Relaxed crystal structures

Th5As4Te (R-3m), relaxed in r2SCAN+rVV10:
{"group": "R-3m", "cell": {"a": 4.248, "c": 53.276}, "sites": [["Te", "3a", 0, 0, 0], ["Th", "6c", 0, 0, 0.2943], ["As", "6c", 0, 0, 0.4031], ["Th", "6c", 0, 0, 0.1016], ["As", "6c", 0, 0, 0.199], ["Th", "3b", 0, 0, 0.5]]}

Th2AsTe (R-3m), relaxed in r2SCAN+rVV10:
{"group": "R-3m", "cell": {"a": 4.283, "c": 21.994}, "sites": [["Te", "3a", 0, 0, 0], ["Th", "6c", 0, 0, 0.2393], ["As", "3b", 0, 0, 0.5]]}
